Relaxed structures from a DFT study of a Ge dangling bond (backed by two Ge and one Si) near the interface of SiO2 on relaxed Si0.25Ge0.75(001)

They can include metastable forms and reference structures, such as a clean host or a free molecule. Learned potentials proposed many of the starting structures, and made any amorphous part.

A reaction's end (Ge70H5O72Si66, charge +1), relaxed in r2SCAN:
213
Lattice="11.2212 0 0 0 11.2212 0 0.0683 0.5976 30.4881" pbc="T T T"
H 2.676 8.493 0.022
O 10.617 5.573 0.134
O 3.684 0.172 0.231
O 0.015 0.26 0.44
Ge 6.787 1.195 0.474
Ge 1.701 7.412 0.486
O 5.275 9.401 0.52
Si 4.806 4.824 0.692
Si 6.659 6.424 0.691
Si 0.945 1.556 0.778
Si 10.111 10.361 0.85
Si 9.631 4.52 0.88
Si 2.939 0.658 1.606
Si 5.854 8.414 1.703
Ge 5.736 2.953 1.893
Ge 2.922 5.801 1.872
Ge 0.041 8.547 1.935
Ge 8.375 0.178 2.05
Ge 11.026 3.054 2.125
Ge 8.278 5.766 2.298
H 2.358 10.579 2.397
Ge 4.258 1.637 3.334
Ge 1.46 4.406 3.33
Ge 4.307 7.256 3.279
Ge 7.054 9.812 3.317
Ge 9.701 1.605 3.532
Ge 9.826 7.226 3.452
Ge 7.021 4.206 3.591
Ge 1.317 9.772 3.574
Si 2.838 3.003 4.743
Ge 5.606 11.287 4.695
Ge 11.201 0.175 4.834
Ge 5.569 5.744 4.799
Ge 0.027 5.759 4.792
Si 2.942 8.55 4.817
Si 8.465 8.604 4.837
Si 8.427 2.944 5.001
Ge 6.99 1.486 6.204
Ge 1.467 1.598 6.156
Si 4.175 4.356 6.178
Si 9.858 4.367 6.222
Ge 1.449 7.182 6.173
Ge 7.058 7.159 6.16
Si 4.232 9.976 6.175
Si 9.819 9.959 6.219
Ge 0.032 2.974 7.585
Ge 5.582 2.955 7.565
Ge 2.821 5.744 7.593
Ge 8.458 5.757 7.593
Ge 0.018 8.586 7.59
Ge 5.632 8.586 7.555
Ge 8.441 11.343 7.614
Ge 2.849 11.368 7.572
Ge 4.205 1.574 9.03
Ge 9.841 1.566 9.008
Ge 1.43 4.345 9.031
Ge 7.046 4.326 8.995
Ge 4.219 7.188 8.989
Ge 9.822 7.184 9.028
Ge 7.037 9.944 9.024
Ge 1.448 9.966 9.019
Si 2.84 2.984 10.417
Si 8.466 2.963 10.391
Ge 5.607 5.745 10.387
Ge 11.21 5.731 10.422
Si 2.852 8.575 10.403
Si 8.427 8.58 10.409
Ge 5.63 11.372 10.425
Ge 11.241 11.368 10.431
Ge 1.458 1.602 11.813
Ge 7.082 1.594 11.801
Si 9.813 4.319 11.791
Si 4.209 4.36 11.778
Ge 1.447 7.149 11.77
Ge 7.024 7.173 11.781
Si 4.23 9.953 11.77
Si 9.8 9.953 11.753
Ge 11.175 8.536 13.097
Ge 5.654 3.049 13.169
Ge 11.237 3.002 13.228
Ge 2.822 5.707 13.212
Ge 8.417 5.717 13.152
Ge 5.583 8.565 13.197
Ge 2.902 11.379 13.163
Ge 8.481 11.36 13.194
Ge 1.383 9.954 14.423
Ge 4.338 1.6 14.585
Ge 9.837 1.596 14.644
Ge 9.829 7.08 14.559
Ge 4.136 7.179 14.639
Ge 7.08 9.914 14.584
Ge 1.445 4.335 14.735
Ge 6.993 4.458 14.69
Si 8.505 8.523 15.933
Si 2.662 8.592 15.913
Si 2.884 2.866 16.049
Si 8.425 3.02 15.988
Ge 0.078 11.342 15.958
Ge 5.754 11.36 16.002
Ge 11.237 5.811 16.138
Ge 5.561 5.917 16.146
Ge 3.767 10.363 17.031
Si 2.038 0.854 17.126
Si 10.306 9.508 17.113
Si 0.835 7.833 17.248
Si 7.216 1.548 17.338
Si 4.267 4.294 17.387
Si 7.054 7.389 17.43
Ge 9.901 4.204 17.492
H 10.921 3.157 17.965
O 8.433 0.901 18.266
O 7.734 6.272 18.386
Si 5.553 2.663 18.548
O 3.295 5.086 18.493
O 6.486 8.554 18.454
H 3.967 10.004 18.499
O 9.891 9.935 18.652
O 1.86 0.798 18.783
O 1.038 7.711 18.892
O 4.366 1.607 18.977
Si 8.885 5.512 19.226
Si 9.01 11.087 19.372
O 0.888 5.226 19.643
Si 2.926 1.589 19.717
O 2.273 3.045 19.832
Si 2.377 4.628 19.752
O 9.948 6.629 19.753
O 6.25 3.162 19.923
Si 6.649 9.172 19.948
Si 0.329 6.715 19.957
O 7.699 10.394 20.029
O 9.966 0.625 20.459
O 8.166 4.841 20.522
O 5.205 9.704 20.486
Si 6.721 4.268 20.984
O 5.583 5.418 21.016
O 7.148 8.022 20.994
O 3.179 1.001 21.183
O 2.982 5.123 21.155
O 3.973 7.511 21.241
O 0.678 7.175 21.459
Si 4.228 5.978 21.682
Si 4.411 8.993 21.719
Si 10.549 11.473 21.936
O 3.112 9.822 22.182
O 10.03 9.961 22.156
O 0.938 11.451 22.181
O 6.867 3.513 22.392
Si 2.546 11.337 22.365
Si 6.927 7.999 22.603
O 5.523 8.784 22.909
O 9.9 1.252 23.024
Si 0.5 6.902 23.037
O 6.884 6.478 23.137
O 11.002 5.483 23.324
O 4.232 5.837 23.293
O 8.133 8.682 23.388
Si 9.658 9.142 23.485
O 10.744 7.991 23.697
O 3.092 0.635 23.8
O 1.921 6.975 23.787
Si 6.57 3.059 23.906
O 5.19 2.237 24.031
O 7.728 2.033 24.367
Si 9.34 1.965 24.358
O 9.895 3.459 24.398
Si 3.206 6.287 24.462
Si 10.138 5.017 24.608
Si 7.16 5.923 24.637
Si 4.092 1.372 24.839
O 6.543 4.428 24.795
O 8.76 5.835 24.803
O 9.696 10.064 24.777
O 2.812 4.975 25.303
O 3.912 7.367 25.432
O 9.826 1.214 25.712
O 3.2 2.401 25.705
O 6.518 6.986 25.695
O 4.801 11.567 25.893
O 10.987 5.257 25.961
Si 10.254 10.907 25.99
O 0.65 10.78 26.112
Si 3.224 3.857 26.38
Si 5.177 7.581 26.415
O 5.213 9.146 26.841
O 4.655 4.174 27.061
Si 4.555 10.594 27.173
O 9.615 10.297 27.353
O 2.951 10.514 27.407
Si 10.721 5.144 27.538
Si 1.446 11.053 27.5
O 2.175 3.858 27.587
O 1.278 1.399 27.822
O 4.993 6.71 27.773
O 9.223 5.659 27.913
O 10.9 3.604 28.054
Si 5.232 5.161 28.192
Si 1.125 2.91 28.329
O 6.801 4.779 28.326
O 0.581 6.119 28.27
O 5.174 11.161 28.588
Si 10.332 9.773 28.697
O 0.676 10.228 28.672
O 10.348 8.178 28.922
Si 8.07 5.478 29.026
Si 0.194 7.091 29.506
O 4.516 4.959 29.635
O 7.529 6.872 29.711
H 7.586 2.357 29.754
O 1.445 2.932 29.911
O 9.533 10.438 29.935
O 8.685 4.526 30.21
Si 5.206 11.408 30.201

A reaction's end (Ge70H5O72Si66, charge +1), relaxed in r2SCAN:
213
Lattice="11.2212 0 0 0 11.2212 0 0.0683 0.5976 30.4881" pbc="T T T"
O 10.609 5.558 0.106
O 5.655 9.36 0.24
O 11.177 0.299 0.333
Ge 6.708 1.242 0.464
Ge 1.669 7.435 0.468
O 3.683 11.006 0.493
Si 4.805 4.833 0.711
Si 6.736 6.355 0.703
Si 1.025 1.454 0.788
Si 10.104 10.374 0.802
Si 9.672 4.476 0.874
Si 6.173 8.499 1.507
Si 2.813 0.334 1.807
Ge 2.845 5.754 1.823
Ge 5.678 2.95 1.923
Ge 8.37 0.223 1.992
Ge 0.105 8.646 1.954
Ge 11.075 2.996 2.086
Ge 8.349 5.732 2.321
H 4.904 7.983 2.415
Ge 4.181 1.601 3.316
Ge 1.436 4.364 3.348
Ge 7.094 9.87 3.318
Ge 1.58 10.027 3.312
Ge 9.881 7.268 3.417
Ge 9.725 1.593 3.518
Ge 4.024 7.008 3.544
Ge 7.028 4.185 3.579
Ge 5.581 11.308 4.686
Ge 0.039 0.131 4.752
Si 2.833 2.984 4.762
Ge 0.023 5.769 4.784
Si 2.83 8.641 4.83
Si 8.491 8.606 4.814
Ge 5.612 5.685 4.867
Si 8.441 2.928 4.988
Ge 1.436 1.585 6.144
Ge 7 1.476 6.195
Si 4.163 4.322 6.212
Si 9.855 4.369 6.212
Ge 1.427 7.192 6.183
Ge 7.072 7.187 6.162
Si 4.238 9.968 6.172
Si 9.856 9.974 6.177
Ge 2.845 0.15 7.557
Ge 5.59 2.931 7.579
Ge 0.028 2.976 7.579
Ge 2.818 5.756 7.591
Ge 8.459 5.758 7.587
Ge 5.631 8.59 7.562
Ge 11.221 8.589 7.595
Ge 8.464 11.336 7.589
Ge 4.199 1.56 9.035
Ge 9.84 1.567 9.002
Ge 1.43 4.346 9.025
Ge 7.048 4.326 8.992
Ge 4.222 7.187 8.992
Ge 9.816 7.183 9.033
Ge 7.053 9.95 9.014
Ge 1.45 9.965 9.011
Si 2.84 2.984 10.414
Si 8.468 2.962 10.388
Ge 5.609 5.743 10.388
Ge 11.211 5.731 10.42
Si 2.852 8.577 10.401
Si 8.424 8.581 10.411
Ge 0.022 11.368 10.425
Ge 5.636 11.366 10.423
Si 9.803 9.955 11.75
Ge 1.458 1.602 11.811
Ge 7.081 1.596 11.798
Si 9.814 4.319 11.79
Si 4.209 4.359 11.777
Ge 1.447 7.15 11.768
Ge 7.022 7.174 11.783
Si 4.232 9.952 11.769
Ge 11.176 8.537 13.096
Ge 5.654 3.05 13.169
Ge 11.237 3.001 13.227
Ge 2.822 5.709 13.211
Ge 8.418 5.717 13.152
Ge 5.581 8.565 13.2
Ge 2.903 11.38 13.161
Ge 8.482 11.362 13.19
Ge 1.385 9.952 14.424
Ge 4.337 1.603 14.584
Ge 9.837 1.596 14.643
Ge 9.83 7.081 14.559
Ge 4.134 7.179 14.642
Ge 7.081 9.919 14.582
Ge 1.444 4.338 14.734
Ge 6.994 4.458 14.691
Si 8.505 8.525 15.93
Si 2.661 8.592 15.919
Si 2.882 2.871 16.049
Si 8.427 3.022 15.99
Ge 0.077 11.341 15.956
Ge 5.754 11.365 16.002
Ge 11.239 5.814 16.14
Ge 5.561 5.917 16.148
Ge 3.768 10.366 17.031
Si 2.037 0.856 17.121
Si 10.306 9.505 17.112
Si 7.214 1.552 17.339
Si 0.835 7.832 17.259
Si 4.265 4.297 17.39
Si 7.056 7.391 17.428
Ge 9.904 4.205 17.494
H 10.925 3.159 17.967
O 8.428 0.895 18.264
O 7.746 6.279 18.383
Si 5.55 2.667 18.549
O 3.302 5.085 18.507
O 6.482 8.552 18.454
H 3.968 10.013 18.501
O 9.883 9.927 18.65
O 1.856 0.802 18.778
O 1.034 7.711 18.905
O 4.363 1.606 18.964
Si 8.888 5.513 19.228
Si 9.003 11.081 19.369
Si 2.927 1.587 19.711
O 0.897 5.228 19.66
O 2.275 3.043 19.838
Si 2.385 4.626 19.767
O 9.952 6.622 19.77
O 6.223 3.174 19.933
Si 6.646 9.165 19.95
Si 0.333 6.714 19.975
O 7.694 10.389 20.031
O 9.964 0.62 20.45
O 8.159 4.838 20.515
O 5.202 9.694 20.493
Si 6.714 4.277 20.989
O 5.587 5.438 21.035
O 7.147 8.011 20.992
O 3.189 0.99 21.171
O 2.991 5.11 21.173
O 3.952 7.511 21.255
O 0.679 7.171 21.48
Si 4.225 5.982 21.7
Si 4.409 8.988 21.73
Si 10.551 11.465 21.924
O 10.047 9.947 22.142
O 3.122 9.829 22.205
O 0.94 11.456 22.165
O 6.867 3.524 22.396
Si 2.546 11.345 22.36
Si 6.934 7.988 22.602
O 5.527 8.764 22.913
O 9.891 1.233 23.013
O 6.917 6.471 23.148
Si 0.516 6.917 23.063
O 4.236 5.849 23.314
O 11.043 5.491 23.374
O 8.138 8.688 23.375
Si 9.661 9.148 23.479
O 10.748 8.001 23.715
O 3.073 0.672 23.79
O 1.94 7.019 23.806
Si 6.572 3.068 23.909
O 5.178 2.27 24.033
Si 9.318 1.958 24.335
O 9.841 3.464 24.324
O 7.706 2.007 24.352
Si 3.221 6.323 24.485
Si 10.149 4.995 24.625
Si 7.195 5.932 24.654
Si 4.074 1.403 24.831
O 6.585 4.432 24.809
O 8.797 5.855 24.841
O 9.678 10.09 24.756
O 2.806 5.025 25.341
O 3.944 7.399 25.448
O 9.813 1.236 25.702
O 3.194 2.442 25.695
O 6.547 7.006 25.698
O 4.766 11.582 25.879
O 11.001 5.112 25.992
Si 10.232 10.923 25.978
O 0.626 10.795 26.096
Si 3.228 3.887 26.391
Si 5.214 7.612 26.427
O 5.246 9.179 26.864
O 4.664 4.204 27.063
Si 4.522 10.609 27.158
O 9.594 10.298 27.335
O 2.92 10.436 27.347
Si 1.438 11.028 27.48
O 2.2 3.857 27.617
Si 10.759 5.068 27.576
O 1.345 1.376 27.819
O 5.044 6.732 27.784
O 9.253 5.577 27.924
O 10.966 3.56 28.177
Si 5.255 5.178 28.196
O 6.813 4.748 28.33
O 0.599 6.101 28.257
Si 1.205 2.869 28.386
O 5.041 11.267 28.575
Si 10.312 9.752 28.671
O 0.655 10.215 28.651
O 10.342 8.153 28.872
Si 8.097 5.415 29.032
Si 0.189 7.08 29.481
O 4.538 4.998 29.644
H 7.492 2.397 29.732
O 7.566 6.816 29.712
O 1.616 2.835 29.947
O 9.507 10.39 29.919
O 8.698 4.474 30.231
Si 5.176 11.407 30.197
H 2.791 9.023 30.463

A reaction's end (Ge70H5O72Si66, charge +1), relaxed in r2SCAN:
213
Lattice="11.2212 0 0 0 11.2212 0 0.0683 0.5976 30.4881" pbc="T T T"
O 10.626 5.542 0.094
H 2.621 8.515 0.088
Si 4.61 5.517 0.295
O 11.119 0.333 0.357
Ge 6.648 1.188 0.44
O 5.439 9.318 0.441
O 3.588 11.095 0.445
Ge 1.597 7.48 0.548
Si 6.789 6.424 0.715
Si 0.986 1.48 0.8
Si 10.045 10.41 0.816
Si 9.681 4.472 0.863
Si 5.941 8.401 1.706
Si 2.759 0.348 1.809
Ge 2.833 5.842 1.918
Ge 5.735 2.819 2.024
Ge 0.025 8.677 2.006
Ge 8.315 0.24 2.061
Ge 11.075 3.027 2.102
Ge 8.367 5.726 2.302
Ge 4.149 1.577 3.341
Ge 4.301 7.292 3.253
Ge 7.043 9.848 3.337
Ge 1.558 10.034 3.32
Ge 1.444 4.391 3.361
Ge 9.839 7.275 3.449
Ge 9.716 1.623 3.52
Ge 7.002 4.239 3.57
Si 2.905 8.631 4.742
Ge 5.597 11.293 4.744
Ge 0.034 0.153 4.765
Si 2.827 3.001 4.782
Ge 0.026 5.794 4.8
Ge 5.55 5.778 4.786
Si 8.464 8.621 4.849
Si 8.424 2.942 4.995
Ge 1.475 7.234 6.129
Ge 6.987 1.504 6.207
Ge 1.423 1.606 6.156
Si 4.177 4.374 6.172
Si 9.836 4.399 6.21
Ge 7.041 7.185 6.158
Si 4.196 9.974 6.18
Si 9.851 9.991 6.177
Ge 2.827 0.166 7.572
Ge 5.58 2.978 7.573
Ge 11.232 2.994 7.584
Ge 2.817 5.78 7.572
Ge 8.444 5.783 7.594
Ge 0.026 8.605 7.573
Ge 5.618 8.601 7.561
Ge 8.464 11.352 7.601
Ge 4.195 1.588 9.023
Ge 9.834 1.585 9.01
Ge 7.043 4.346 8.999
Ge 1.427 4.374 9.011
Ge 4.21 7.2 8.992
Ge 9.825 7.209 9.013
Ge 1.44 9.98 9.02
Ge 7.04 9.963 9.01
Si 2.832 3.005 10.409
Si 8.459 2.978 10.397
Ge 5.603 5.761 10.394
Ge 11.207 5.751 10.415
Si 2.845 8.589 10.406
Si 8.427 8.598 10.405
Ge 5.628 11.388 10.418
Ge 11.238 11.383 10.435
Ge 1.457 1.621 11.81
Ge 7.075 1.607 11.802
Si 9.813 4.336 11.788
Si 4.202 4.373 11.778
Ge 1.442 7.163 11.77
Ge 7.024 7.189 11.779
Si 4.229 9.967 11.765
Si 9.796 9.97 11.753
Ge 11.172 8.549 13.098
Ge 11.235 3.016 13.228
Ge 5.647 3.061 13.171
Ge 2.817 5.721 13.215
Ge 8.415 5.73 13.154
Ge 5.58 8.578 13.198
Ge 2.9 11.393 13.162
Ge 8.475 11.373 13.196
Ge 1.384 9.963 14.424
Ge 4.337 1.609 14.588
Ge 9.837 1.606 14.643
Ge 9.83 7.09 14.56
Ge 4.135 7.189 14.641
Ge 7.08 9.923 14.587
Ge 1.443 4.345 14.738
Ge 6.992 4.466 14.69
Si 8.506 8.529 15.934
Si 2.659 8.599 15.917
Si 8.425 3.027 15.99
Ge 0.076 11.349 15.959
Ge 5.754 11.368 16.005
Si 2.881 2.873 16.052
Ge 11.235 5.819 16.141
Ge 5.56 5.923 16.148
Ge 3.767 10.369 17.034
Si 2.037 0.859 17.127
Si 10.306 9.513 17.115
Si 7.219 1.552 17.341
Si 0.833 7.837 17.257
Si 4.267 4.298 17.39
Si 7.058 7.391 17.43
Ge 9.9 4.21 17.496
H 10.922 3.162 17.962
O 8.433 0.905 18.273
O 7.74 6.278 18.39
O 6.49 8.56 18.447
Si 5.553 2.664 18.546
O 3.297 5.08 18.503
H 3.969 10.006 18.501
O 9.89 9.938 18.653
O 1.859 0.798 18.784
O 1.032 7.709 18.902
O 4.364 1.608 18.965
Si 8.884 5.511 19.235
Si 9.011 11.089 19.378
O 0.891 5.221 19.647
Si 2.93 1.583 19.717
O 2.273 3.038 19.842
Si 2.379 4.621 19.761
O 9.949 6.621 19.772
O 6.242 3.159 19.925
Si 6.655 9.167 19.946
Si 0.332 6.709 19.969
O 7.7 10.393 20.034
O 9.97 0.621 20.465
O 8.161 4.831 20.524
O 5.21 9.689 20.489
Si 6.713 4.265 20.988
O 5.583 5.422 21.008
O 7.16 8.007 20.977
O 3.199 0.986 21.176
O 2.982 5.111 21.165
O 3.964 7.501 21.249
O 0.687 7.161 21.472
Si 4.229 5.969 21.686
Si 4.421 8.977 21.724
Si 10.564 11.465 21.937
O 3.128 9.812 22.191
O 10.062 9.948 22.155
O 0.954 11.452 22.172
O 6.837 3.508 22.395
Si 2.561 11.329 22.362
Si 6.951 7.975 22.588
O 5.544 8.751 22.902
O 9.914 1.236 23.03
O 6.935 6.451 23.12
Si 0.519 6.891 23.053
O 11.024 5.472 23.347
O 4.251 5.816 23.296
O 8.158 8.665 23.363
Si 9.678 9.132 23.483
O 10.771 7.989 23.712
O 3.104 0.628 23.796
O 1.942 6.95 23.799
Si 6.57 3.06 23.917
O 5.193 2.237 24.078
O 7.728 2.023 24.349
Si 9.338 1.956 24.355
O 9.894 3.448 24.39
Si 3.241 6.286 24.472
Si 10.168 4.996 24.633
Si 7.204 5.925 24.634
O 6.578 4.433 24.802
O 8.801 5.835 24.836
O 9.683 10.059 24.772
Si 4.083 1.36 24.857
O 2.887 4.996 25.365
O 3.951 7.404 25.394
O 9.8 1.21 25.718
O 3.169 2.395 25.693
O 6.56 7.021 25.655
O 4.76 11.545 25.924
O 11.039 5.186 25.98
Si 10.223 10.901 25.994
O 0.617 10.782 26.122
Si 3.271 3.831 26.402
Si 5.21 7.575 26.392
O 5.22 9.124 26.888
O 4.732 4.05 27.064
Si 4.505 10.556 27.193
O 9.575 10.287 27.35
O 2.901 10.418 27.381
Si 1.425 11.032 27.505
O 2.253 3.85 27.637
Si 10.806 5.12 27.567
O 5.031 6.614 27.685
O 1.348 1.385 27.822
O 9.308 5.628 27.933
O 10.999 3.6 28.139
Si 5.32 5.086 28.144
O 6.898 4.755 28.258
O 0.645 6.146 28.264
Si 1.218 2.882 28.384
O 5.04 11.16 28.627
Si 10.292 9.761 28.695
O 0.628 10.246 28.684
O 10.334 8.165 28.894
Si 8.135 5.446 29.021
Si 0.196 7.104 29.497
O 4.663 4.927 29.628
H 7.471 2.371 29.746
O 7.606 6.844 29.708
O 9.474 10.405 29.934
O 1.582 2.846 29.956
H 4.288 7.365 30.061
O 8.708 4.478 30.217
Si 5.096 11.329 30.25

A reaction's end (Ge70H5O72Si66, charge +1), relaxed in r2SCAN:
213
Lattice="11.2212 0 0 0 11.2212 0 0.0683 0.5976 30.4881" pbc="T T T"
O 10.57 5.588 0.094
O 11.159 0.304 0.335
O 3.574 11.129 0.421
Ge 6.683 1.168 0.488
O 5.331 9.285 0.459
Si 4.831 4.797 0.682
Si 6.696 6.382 0.698
Ge 1.427 7.178 0.659
Si 0.983 1.484 0.799
Si 10.079 10.386 0.805
Si 9.633 4.488 0.888
Si 5.901 8.37 1.705
Si 2.775 0.384 1.808
Ge 5.684 2.924 1.923
Ge 2.985 5.759 1.931
Ge 8.349 0.193 2.021
Ge 0.05 8.688 2.034
Ge 11.055 3.03 2.092
Ge 8.306 5.744 2.313
Ge 4.185 1.598 3.325
Ge 4.336 7.284 3.302
Ge 7.056 9.822 3.313
Ge 1.618 10.037 3.324
Ge 1.436 4.383 3.361
Ge 9.719 1.593 3.513
Ge 9.838 7.242 3.462
Ge 7.019 4.183 3.585
Ge 0.045 0.135 4.746
Ge 5.598 11.304 4.688
Si 2.843 2.992 4.764
Ge 5.582 5.733 4.799
Ge 0.037 5.781 4.804
Si 2.927 8.619 4.757
Si 8.467 8.618 4.838
Si 8.444 2.933 4.986
Ge 1.442 1.589 6.141
Ge 1.486 7.222 6.136
Ge 7.005 1.482 6.192
Si 4.181 4.358 6.179
Si 9.861 4.367 6.214
Ge 7.065 7.163 6.156
Si 4.243 9.973 6.162
Si 9.864 9.977 6.173
Ge 2.854 0.152 7.551
Ge 0.035 2.975 7.578
Ge 5.596 2.953 7.556
Ge 2.829 5.765 7.572
Ge 8.465 5.759 7.586
Ge 0.034 8.592 7.565
Ge 5.638 8.589 7.55
Ge 8.471 11.34 7.583
Ge 4.213 1.573 9.016
Ge 9.847 1.566 8.999
Ge 7.055 4.326 8.989
Ge 1.445 4.354 9.01
Ge 4.23 7.189 8.983
Ge 9.84 7.191 9.009
Ge 7.062 9.947 9.003
Ge 1.459 9.969 9.004
Si 2.851 2.988 10.401
Si 8.475 2.961 10.384
Ge 5.617 5.745 10.381
Ge 11.221 5.733 10.408
Si 2.862 8.579 10.393
Si 8.442 8.581 10.395
Ge 0.031 11.368 10.42
Ge 5.646 11.37 10.407
Si 9.813 9.953 11.744
Ge 1.47 1.605 11.8
Ge 7.09 1.593 11.793
Si 9.825 4.319 11.779
Si 4.219 4.359 11.77
Ge 1.457 7.149 11.76
Ge 7.037 7.174 11.769
Si 4.244 9.955 11.757
Ge 8.427 5.714 13.142
Ge 11.186 8.535 13.089
Ge 5.663 3.047 13.162
Ge 11.247 3 13.217
Ge 2.832 5.708 13.204
Ge 5.593 8.563 13.186
Ge 2.913 11.38 13.151
Ge 8.491 11.358 13.185
Ge 1.397 9.952 14.416
Ge 9.84 7.075 14.55
Ge 4.346 1.599 14.578
Ge 9.848 1.594 14.636
Ge 4.148 7.178 14.633
Ge 7.09 9.911 14.576
Ge 1.454 4.333 14.728
Ge 7.004 4.455 14.684
Si 8.512 8.514 15.923
Si 2.672 8.589 15.91
Si 2.891 2.864 16.046
Si 8.436 3.017 15.984
Ge 0.089 11.338 15.951
Ge 5.762 11.358 15.993
Ge 11.247 5.807 16.133
Ge 5.57 5.913 16.143
Ge 3.777 10.361 17.028
Si 2.047 0.851 17.123
Si 10.315 9.495 17.096
Si 0.845 7.826 17.246
Si 7.223 1.543 17.33
Si 4.274 4.29 17.387
Si 7.067 7.38 17.429
Ge 9.912 4.199 17.491
H 10.934 3.154 17.964
O 8.437 0.885 18.254
O 7.748 6.265 18.39
Si 5.562 2.659 18.544
O 3.31 5.076 18.506
O 6.5 8.542 18.459
H 3.981 10.003 18.496
O 9.888 9.909 18.636
O 1.869 0.797 18.782
O 1.04 7.707 18.894
O 4.375 1.605 18.978
Si 8.896 5.502 19.231
Si 9.017 11.069 19.354
Si 2.935 1.584 19.718
O 0.905 5.227 19.663
O 2.28 3.039 19.846
Si 2.392 4.622 19.766
O 9.958 6.617 19.768
O 6.252 3.164 19.921
Si 0.339 6.715 19.967
Si 6.664 9.159 19.952
O 7.711 10.384 20.031
O 9.993 0.6 20.428
O 8.175 4.83 20.528
O 5.219 9.687 20.494
Si 6.729 4.26 20.988
O 5.598 5.417 21.035
O 7.167 8.012 21.003
O 3.191 0.99 21.183
O 2.998 5.11 21.171
O 3.981 7.5 21.267
O 0.683 7.186 21.47
Si 4.241 5.967 21.702
Si 4.428 8.982 21.731
Si 10.565 11.448 21.907
O 10.044 9.937 22.137
O 3.133 9.816 22.197
O 0.95 11.432 22.179
O 6.86 3.497 22.395
Si 2.559 11.329 22.367
Si 6.947 7.988 22.61
O 5.544 8.773 22.92
O 9.893 1.225 22.979
Si 0.526 6.927 23.052
O 6.906 6.469 23.153
O 4.244 5.821 23.316
O 11.047 5.505 23.36
O 8.154 8.67 23.398
Si 9.673 9.148 23.484
O 10.773 8.014 23.724
O 3.097 0.634 23.804
O 1.954 7.013 23.791
Si 6.579 3.045 23.912
O 5.186 2.248 24.065
O 9.802 3.478 24.237
O 7.712 1.976 24.348
Si 9.325 1.959 24.294
Si 3.222 6.303 24.476
Si 10.136 4.992 24.588
Si 7.194 5.92 24.652
O 6.605 4.412 24.808
O 8.799 5.867 24.829
O 9.695 10.104 24.756
Si 4.078 1.381 24.855
O 2.787 5.012 25.334
O 3.943 7.378 25.444
O 9.87 1.269 25.661
O 3.171 2.424 25.688
O 6.544 6.978 25.712
O 4.761 11.582 25.937
O 10.971 5.049 25.969
Si 10.261 10.954 25.96
O 0.652 10.791 26.097
Si 3.208 3.87 26.382
Si 5.207 7.586 26.428
O 5.247 9.154 26.862
O 4.649 4.186 27.045
Si 4.535 10.579 27.197
O 9.612 10.371 27.332
O 2.929 10.407 27.389
Si 10.718 5.016 27.547
Si 1.452 11.017 27.487
O 2.18 3.845 27.608
O 1.353 1.358 27.84
O 5.016 6.711 27.785
O 9.23 5.554 27.921
O 10.941 3.522 28.162
Si 5.231 5.154 28.189
O 0.56 6.065 28.217
O 6.792 4.74 28.334
Si 1.193 2.857 28.389
O 5.06 11.161 28.643
Si 10.309 9.77 28.653
O 0.669 10.187 28.655
O 10.313 8.158 28.78
Si 8.07 5.416 29.037
Si 0.106 7.058 29.397
O 4.506 4.955 29.628
H 7.433 2.312 29.728
O 7.558 6.826 29.708
H 2.494 9.264 29.941
O 9.515 10.367 29.92
O 1.582 2.852 29.951
O 8.685 4.475 30.229
Si 5.107 11.341 30.275
H 3.081 9.005 30.36
